Relaxed structures: amorphous Al59Ti25La11Sr5 oxide

A learned potential made each cell by melting and quenching, and DFT then relaxed it at 0 K.

A cell of the glass, with its volume free (Al22La4O61Sr2Ti10), relaxed in r2SCAN+rVV10:
99
Lattice="10.6504 0 0 0 10.6504 0 0 0 10.6504" pbc="T T T"
O 2.039 3.677 0.177
O 5.212 2.078 0.281
O 10.538 2.17 0.28
O 6.096 10.415 0.386
O 5.625 7.446 0.505
Al 6.71 8.803 0.626
Al 9.551 3.551 0.792
O 4.059 5.133 0.954
O 9.075 10.438 1.112
O 0.162 6.689 1.31
O 2.902 7.57 1.286
O 3.059 0.554 1.448
La 6.492 5.276 1.46
O 8.044 3.343 1.666
Ti 4.923 0.693 1.911
Sr 0.862 8.964 1.978
O 10.536 4.114 2.11
Ti 3.439 6.116 2.319
O 7.255 8.767 2.294
La 1.778 2.701 2.435
O 6.709 1.12 2.591
Ti 8.119 10.52 2.562
Al 10.181 5.725 2.655
O 8.459 6.304 2.729
O 4.812 9.759 2.845
O 5.043 6.658 3.004
O 4.181 1.76 3.331
O 6.144 3.816 3.319
O 2.613 4.802 3.36
Ti 7.71 2.736 3.455
Al 8.239 7.858 3.581
O 9.36 9.29 3.573
O 0.962 0.298 3.694
O 8.901 1.151 3.701
Al 5.346 8.28 3.699
O 1.677 8.122 4.323
Al 5.118 2.845 4.376
O 0.027 5.92 4.354
O 8.834 3.764 4.469
O 6.831 8.189 4.637
Ti 10.185 0.082 4.737
La 3.14 10.597 4.744
O 1.627 2.759 4.758
O 4.213 8.425 5.032
Al 2.613 4.353 5.198
O 9.024 7.313 5.231
Al 0.161 7.674 5.227
O 6.44 2.11 5.262
Ti 9.124 5.255 5.458
O 4.065 3.396 5.583
Al 2.749 7.476 5.635
O 3.327 5.881 5.747
O 7.428 5.575 5.934
O 10.593 9.389 5.921
O 10.063 1.465 6.106
Al 7.405 7.374 6.106
O 5.051 10.548 6.391
Ti 1.064 2.265 6.476
O 2.04 0.774 6.674
O 1.552 4.174 6.729
O 1.079 7.094 6.665
Al 6.189 1.19 6.75
O 5.821 7.299 6.989
O 7.751 0.522 7.089
Sr 5.181 4.947 7.099
O 3.045 8.633 7.057
Ti 4.814 8.876 7.104
O 9.744 5.292 7.329
Al 0.877 5.57 7.534
O 8.04 8.077 7.6
Ti 8.945 1.587 7.821
O 8.151 3.206 7.846
La 1.172 9.441 8.079
O 0.255 2.335 8.322
O 5.629 1.593 8.465
Al 8.496 4.784 8.552
Al 6.704 7.454 8.725
O 9.625 10.357 8.769
O 3.949 3.928 8.917
O 5.362 8.694 8.9
Al 9.001 8.708 8.895
O 7.056 5.718 8.962
O 1.297 5.544 9.261
O 3.663 6.513 9.306
O 10.388 7.727 9.296
Al 4.273 2.336 9.414
O 2.688 1.499 9.472
O 8.241 1.471 9.816
Al 1.226 2.57 9.754
O 3.007 9.337 9.763
Al 6.524 1.189 10.038
Al 3.001 4.954 9.987
O 7.786 8.277 10.048
O 9.413 4.847 10.164
Al 0.002 6.272 10.269
Ti 3.991 7.871 10.329
Al 9.8 0.583 10.385
Al 2.49 0.122 10.545
O 0.793 10.463 10.543

A cell of the glass, with its volume free (Al22La4O59Sr2Ti9), relaxed in r2SCAN+rVV10:
96
Lattice="10.6643 0 0 0 10.6643 0 0 0 10.6643" pbc="T T T"
O 7.883 0.751 0.101
O 0.245 5.124 0.058
Al 6.592 3.801 0.254
O 8.289 4.278 0.622
Ti 0.345 7.029 0.6
Al 6.001 9.464 0.641
O 4.758 8.26 0.799
O 10.324 2.846 0.891
O 9.284 7.097 1.188
O 1.075 8.577 1.217
Al 0.078 10.014 1.215
O 3.483 1.083 1.303
La 3.968 6.036 1.392
Al 0.488 4.414 1.73
Al 8.047 0.45 1.827
O 6.617 2.948 1.792
O 9.193 9.727 2.037
O 0.899 0.48 2.163
O 1.124 6.084 2.185
O 6.531 10.276 2.231
O 1.599 3.21 2.302
Al 8.396 3.412 2.301
O 4.211 3.77 2.274
Al 3.131 2.416 2.354
Al 0.091 1.983 2.459
O 8.906 1.711 2.627
Al 8.828 8.084 2.58
Sr 2.857 9.711 2.757
O 9.94 4.202 3.048
Al 5.753 3.638 3.218
O 7.245 8.059 3.341
O 3.562 7.124 3.413
O 5.601 5.425 3.587
Al 0.739 6.809 3.801
O 9.697 7.239 3.85
O 7.552 3.872 3.866
Al 6.355 9.462 3.918
O 3.002 1.614 3.969
O 0.29 2.156 4.292
O 4.791 10.178 4.286
O 5.482 2.389 4.476
O 1.503 8.216 4.5
Al 0.033 3.87 4.738
Ti 4.368 6.233 4.705
O 0.984 5.396 4.837
La 7.693 6.173 4.843
Ti 4.539 1.112 5.243
Ti 1.742 1.591 5.319
Al 7.801 3.206 5.506
O 3.725 4.59 5.501
O 5.669 7.249 5.495
O 1.962 10.478 5.503
O 8.18 1.589 5.832
O 9.324 4.217 5.828
O 6.883 9.581 5.759
Ti 2.39 8.75 6.026
O 2.92 6.841 6.225
O 1.187 3.352 6.262
Ti 2.211 5.149 6.325
O 6.762 4.309 6.414
O 3.222 1.982 6.496
Al 7.23 0.45 6.646
Al 5.704 8.513 6.707
O 5.594 1.152 6.811
O 4.044 9.142 6.795
O 8.877 6.684 7.1
Al 9.601 5.03 7.369
La 5.026 3.447 7.524
O 1.315 8.66 7.61
O 0.569 5.785 7.687
O 0.905 1.021 7.771
Ti 10.261 7.724 7.808
Ti 1.907 2.597 8.07
O 2.774 4.497 8.091
O 9.573 9.396 8.102
O 6.038 7.753 8.234
O 7.512 0.258 8.373
Ti 0.812 10.211 8.729
O 8.854 4.494 8.815
O 0.641 3.446 9.072
Sr 3.719 8.153 9.132
O 3.269 2.1 9.189
Al 1.429 5.164 9.216
O 6.216 2.76 9.545
O 10.232 7.39 9.527
Al 6.572 1.081 9.624
Al 8.582 10.08 9.569
La 7.521 6.659 9.655
O 2.363 10.21 9.694
O 5.227 0.038 10.152
Al 9.733 3.815 10.201
O 2.293 6.406 10.165
O 10.275 10.385 10.214
Al 3.558 0.762 10.289
O 7.487 8.907 10.43
O 5.791 5.332 10.591

A cell of the glass, with its volume free (Al22La4O59Sr2Ti9), relaxed in r2SCAN+rVV10:
96
Lattice="10.5444 0 0 0 10.5444 0 0 0 10.5444" pbc="T T T"
Al 2.061 4.458 0.122
O 7.32 5.358 0.148
O 7.329 0.7 0.173
O 3.72 5.02 0.25
Ti 8.685 8.996 0.387
O 9.524 7.243 0.519
Al 2.599 9.03 0.819
Al 5.153 4.151 0.927
O 1.378 3.174 1.064
O 6.988 8.004 1.101
O 4.105 9.942 1.122
Al 10.151 3.13 1.319
O 1.436 10.245 1.296
O 9.697 4.804 1.501
Ti 7.896 1.26 1.841
Al 7.842 4.905 1.822
O 9.041 10.121 1.801
La 3.03 1.335 1.938
O 2.896 7.675 1.902
O 7.614 3.101 1.975
O 4.567 3.068 2.238
O 5.955 5.176 2.211
Al 10.094 6.517 2.22
Al 0.137 9.845 2.403
O 9.834 1.864 2.485
La 5.136 7.955 2.599
O 0.3 8.114 2.621
O 6.6 0.464 2.82
O 8.435 6.238 2.936
O 0.973 5.848 3.282
Ti 5.491 3.912 3.736
Ti 2.141 7.475 3.677
O 0.601 0.074 3.942
Al 0.014 1.836 4.11
O 1.742 2.607 4.085
O 3.528 9.113 4.132
O 3.522 6.548 4.205
Al 5.859 0.97 4.297
O 10.073 3.718 4.444
O 4.102 1.136 4.524
Ti 1.126 4.485 4.505
Al 7.722 6.399 4.489
O 8.856 9.128 4.497
O 6.463 2.545 4.59
O 6.609 5.043 4.749
O 6.526 7.676 4.657
O 4.051 3.961 4.805
Al 10.428 9.443 5.123
Al 3.173 2.48 5.166
O 1.149 8.168 5.203
Al 7.389 9.046 5.371
O 9.524 1.391 5.462
O 6.057 10.224 5.467
Ti 4.105 9.761 5.692
O 8.774 5.995 5.835
La 8.197 3.496 5.895
O 1.682 4.957 6.122
Sr 4.898 6.084 6.332
O 2.557 2.572 6.781
O 4.318 8.394 6.795
O 8.002 8.519 6.937
O 10.36 9.832 6.898
O 2.813 10.436 6.93
Al 10.037 1.087 7.13
O 9.988 2.961 7.336
Al 8.655 6.913 7.279
Al 2.67 4.374 7.546
La 1.793 8.187 7.455
O 4.418 4.003 7.78
O 8.523 0.66 8.048
Al 2.42 1.274 7.958
O 2.943 6.144 8.123
O 10.081 7.358 8.243
Al 8.959 9.42 8.185
O 5.914 1.31 8.261
O 7.576 3.367 8.269
O 7.424 6.19 8.324
O 0.751 1.26 8.452
Al 4.816 2.66 8.813
Ti 0.054 3.036 8.974
O 1.755 3.831 9.015
Ti 7.418 1.707 9.14
Al 7.99 4.747 9.199
O 9.747 4.894 9.203
O 3.517 1.521 9.293
O 7.514 8.751 9.347
Sr 4.963 9.829 9.337
O 2.698 8.39 9.731
O 9.837 9.567 9.734
Al 10.401 6.436 9.755
Al 3.263 6.623 9.825
O 5 7.207 9.937
Ti 6.758 7.135 10.062
O 5.756 3.106 10.216
O 9.422 2.523 10.322
O 1.461 6.107 10.412

A cell of the glass, with its volume free (Al22La4O61Sr2Ti10), relaxed in r2SCAN+rVV10:
99
Lattice="10.7939 0 0 0 10.7939 0 0 0 10.7939" pbc="T T T"
Ti 2.574 3.888 0.143
O 1.408 8.448 0.127
La 2.805 10.557 0.291
Al 1.503 6.772 0.538
O 4.791 6.691 0.626
O 7.895 1.032 0.715
La 6.556 4.863 0.797
O 10.671 6.002 0.751
O 2.639 2.141 1.041
O 8.852 3.724 1.039
Al 10.627 4.032 1.164
O 4.052 4.189 1.187
Al 8.405 10.093 1.217
O 9.735 8.768 1.365
O 10.656 2.196 1.689
O 4.12 9.055 1.703
Al 8.907 2.018 1.808
Al 9.66 7.016 1.794
O 4.701 0.84 1.869
O 7.961 6.685 1.851
O 6.901 9.35 1.914
Al 4.278 2.601 2.019
Al 4.112 7.348 2.095
O 2.429 6.728 2.158
O 1.21 4.25 2.28
O 1.523 0.113 2.434
Ti 1.429 1.829 2.534
O 5.937 3.078 2.576
O 9.08 0.2 2.701
Ti 5.302 10.177 2.652
Al 7.106 7.833 2.813
Al 1.281 5.75 3.17
O 10.664 6.767 3.239
O 5.449 7.203 3.346
O 8.529 2.505 3.527
O 3.295 2.586 3.555
Sr 0.191 9.096 3.843
Ti 6.962 3.455 3.975
O 7.042 5.219 3.964
O 6.659 0.441 4.062
O 4.419 9.843 4.197
O 7.868 8.42 4.285
Ti 8.401 0.783 4.364
O 0.9 2.228 4.457
O 1.941 5.078 4.701
Al 2.255 3.326 4.769
Al 5.935 6.239 4.839
O 2.549 7.801 5.193
O 1.985 10.481 5.205
O 9.954 0.054 5.334
La 4.711 1.159 5.381
Al 0.756 0.818 5.509
O 6.009 3.111 5.452
Al 3.264 9.35 5.474
O 4.495 5.677 5.669
Al 2.791 6.219 5.736
O 8.139 1.767 6.116
O 9.859 7.813 6.119
Ti 8.095 8.193 6.074
O 6.838 6.815 6.241
O 2.913 2.733 6.319
O 4.266 9.968 6.782
O 0.795 1.145 7.246
Ti 7.032 2.87 7.167
O 7.81 4.505 7.242
O 7.758 9.64 7.237
Al 4.478 5.283 7.447
O 2.751 5.722 7.433
O 5.533 1.469 7.596
La 9.417 0.429 7.803
Al 10.073 7.516 7.847
Ti 2.03 2.331 7.883
O 0.92 3.712 7.904
O 5.342 3.884 7.914
Al 7.146 6.039 8.074
O 8.306 7.446 8.215
O 5.334 6.513 8.343
Al 4.737 10.596 8.359
O 0.079 6.161 8.485
O 10.602 9.038 8.507
Al 1.531 5.244 8.641
O 7.992 2.103 8.782
O 3.451 1.071 8.875
Al 4.682 2.531 8.889
Al 7.489 9.123 9.015
O 3.137 3.482 9.222
Sr 9.421 4.171 9.168
O 6.337 10.585 9.301
O 4.076 9.204 9.427
O 7.406 5.319 9.675
Ti 4.925 7.627 9.841
Al 6.954 1.307 10.036
O 6.557 8.089 10.054
O 8.711 9.82 10.128
O 2.348 5.77 10.182
O 0.51 0.148 10.295
O 5.655 2.431 10.345
Ti 10.654 9.35 10.327
O 0.748 3.743 10.471

A cell of the glass, with its volume free (Al23La5O62Sr2Ti9), relaxed in r2SCAN+rVV10:
101
Lattice="10.8006 0 0 0 10.8006 0 0 0 10.8006" pbc="T T T"
O 10.22 6.035 0.032
O 5.804 7.48 0.332
La 4.493 10.625 0.325
O 3.188 3.375 0.416
O 6.277 4.811 0.52
O 5.839 1.832 0.642
Al 4.09 7.23 0.593
Ti 5.1 3.394 0.871
O 8.961 2.343 0.979
Al 10.162 1.099 1.139
O 0.828 1.999 1.071
O 8.101 7.909 1.073
O 10.744 8.673 1.165
Al 9.837 7.106 1.446
O 3.524 8.721 1.357
Ti 7.028 6.32 1.472
Al 2.34 2.489 1.706
La 10.318 4.104 1.806
O 8.596 5.659 2.069
O 3.777 6.333 2.086
O 3.376 1.195 2.159
O 9.78 0.096 2.527
O 5.637 10.606 2.508
O 4.686 3.809 2.61
O 0.251 6.288 2.567
O 1.924 3.815 2.82
Al 10.782 9.426 2.839
Ti 3.154 7.954 3.087
O 6.572 6.705 3.187
O 1.685 9.054 3.228
La 7.259 9.185 3.203
Ti 3.306 4.906 3.258
Al 4.466 0.733 3.447
O 9.546 8.238 3.41
O 4.856 8.498 3.786
O 10.352 2.438 3.885
O 7 4.075 4.029
Al 10.434 6.884 4.053
O 2.56 6.426 4.154
Al 9.76 0.75 4.316
O 5.275 1.83 4.575
Ti 7.54 5.757 4.556
O 0.159 10.278 4.582
O 3.443 10.698 4.688
O 8.152 0.126 4.772
O 9.419 5.647 4.819
O 3.916 4.437 5.017
Al 1.811 9.932 5.034
Ti 5.649 3.482 5.119
O 2.764 8.456 5.35
Ti 4.54 9.037 5.437
Ti 0.181 2.811 5.567
O 0.306 7.304 5.633
O 7.473 7.533 5.578
Al 2.035 6.865 5.843
O 1.415 5.111 6.116
O 6.658 5.202 6.14
Al 7.244 0.579 6.204
O 10.201 1.351 6.16
O 1.903 2.514 6.199
O 5.767 10.266 6.232
O 4.801 7.438 6.285
Al 10.456 5.617 6.398
O 7.152 2.362 6.542
Al 2.89 3.986 6.494
O 9.842 3.923 6.602
Sr 3.734 0.934 6.934
O 4.618 3.192 6.897
Sr 9.229 8.747 6.905
O 1.765 10.18 6.878
Ti 6.312 6.911 6.994
Al 8.538 3.143 7.49
O 2.491 7.282 7.573
O 7.826 10.643 7.694
O 9.734 6.357 7.766
Al 5.841 2.779 8.08
Al 2.454 9.024 8.134
O 2.81 4.543 8.239
O 6.758 8.27 8.224
Al 6.085 10.019 8.276
O 5.267 5.961 8.407
La 0.553 0.979 8.453
O 4.129 9.622 8.458
O 5.692 1.082 8.551
O 7.277 3.771 8.613
Al 3.481 6.169 8.567
O 9.421 2.206 8.65
O 2.607 1.779 9.02
O 1.164 9.407 9.289
Al 9.371 6.548 9.426
Al 3.245 3.323 9.451
O 5.015 3.587 9.536
Al 6.355 5.053 9.515
O 9.224 8.367 9.527
O 7.641 6.303 9.722
La 7.82 1.248 10.042
Al 7.256 8.16 10.096
O 6.594 9.89 10.124
O 3.155 6.609 10.154
Al 10.567 9.227 10.33
O 10.034 0.114 10.469

A cell of the glass, with its volume free (Al24La4O64Sr2Ti10), relaxed in r2SCAN+rVV10:
104
Lattice="10.7623 0 0 0 10.7623 0 0 0 10.7623" pbc="T T T"
Ti 7.882 1.999 0.045
Al 5.101 1.115 0.172
O 9.936 5.908 0.446
O 0.994 0.031 0.463
O 6.025 2.789 0.521
O 8.749 3.792 0.752
Al 8.13 5.636 0.825
Al 3.495 6.2 0.806
Ti 7.169 8.746 0.796
O 3.525 4.1 0.976
Al 0.402 7.008 1.12
Al 5.439 4.263 1.375
O 1.744 5.861 1.372
Al 1.703 3.998 1.529
O 7.8 7.269 1.628
O 8.713 1.499 1.732
O 2.031 2.092 1.717
O 4.616 0.971 1.864
O 6.868 5.123 2.016
O 6.833 9.735 2.266
Al 9.284 3.053 2.364
O 0.097 3.812 2.428
O 4.079 6.425 2.479
O 10.67 7.912 2.521
Sr 10.292 10.498 2.585
Ti 3.647 2.197 2.729
O 5.096 3.5 3.059
O 2.37 4.037 3.334
Al 7.337 6.294 3.34
Sr 6.695 1.403 3.406
Ti 2.907 5.819 3.705
O 8.341 3.226 3.819
O 9.042 5.925 3.775
Al 10.459 6.98 3.991
Al 7.006 9.402 4.014
O 0.105 1.731 4.065
Al 0.821 3.356 4.059
O 6.836 7.714 4.246
O 3.661 1.541 4.332
O 8.503 10.311 4.302
O 1.43 6.611 4.361
Al 5.313 4.24 4.652
O 6.741 5.215 4.757
O 5.891 10.354 4.991
O 4.016 5.39 5.099
O 10.566 4.276 5.2
Ti 8.696 4.447 5.19
O 10.182 7.931 5.438
O 3.679 8.671 5.5
O 1.847 2.742 5.628
Al 0.513 1.479 5.768
O 5.163 3.015 5.9
Al 9.113 10.293 5.946
O 0.119 10.55 5.898
Al 3.513 2.216 6.056
Al 4.57 10.071 6.089
La 5.465 7.139 6.169
La 1.568 8.619 6.292
O 8.924 5.76 6.559
O 7.882 3.39 6.672
Al 9.067 7.499 6.711
O 3.489 0.553 6.775
O 8.202 9.003 6.767
O 8.499 0.798 7.091
O 10.698 2.294 7.229
La 1.128 4.411 7.346
O 1.623 6.657 7.546
Ti 6.217 3.047 7.628
O 5.252 9.316 7.587
O 6.923 6.521 7.803
O 3.241 2.916 7.893
Ti 9.068 2.289 8.038
O 5.501 1.471 8.155
Al 8.453 5.677 8.368
O 4.456 7.007 8.44
O 9.457 7.191 8.441
Al 3.682 1.11 8.548
O 5.367 4.427 8.514
La 7.096 10.251 8.529
O 2.649 8.873 8.552
O 10.722 9.598 8.577
O 9.718 4.36 8.755
Al 2.727 6.935 8.9
O 1.926 0.738 9.038
O 7.458 2.797 9.047
Al 5.933 6.29 9.318
Al 4.419 8.774 9.275
O 2.61 5.164 9.402
Ti 3.899 3.952 9.619
Al 9.87 8.386 9.584
Ti 1.38 9.757 9.614
O 9.408 1.596 9.755
O 4.385 10.544 9.803
O 7.552 5.69 9.953
O 5.995 8.234 10.145
O 3.628 2.076 10.217
Al 10.118 4.282 10.461
O 3.251 7.613 10.539
O 0.559 8.137 10.544
O 8.588 9.165 10.461
O 6.802 0.49 10.703
Ti 1.647 1.626 10.702
O 0.877 3.411 10.655
O 5.019 5.51 10.733
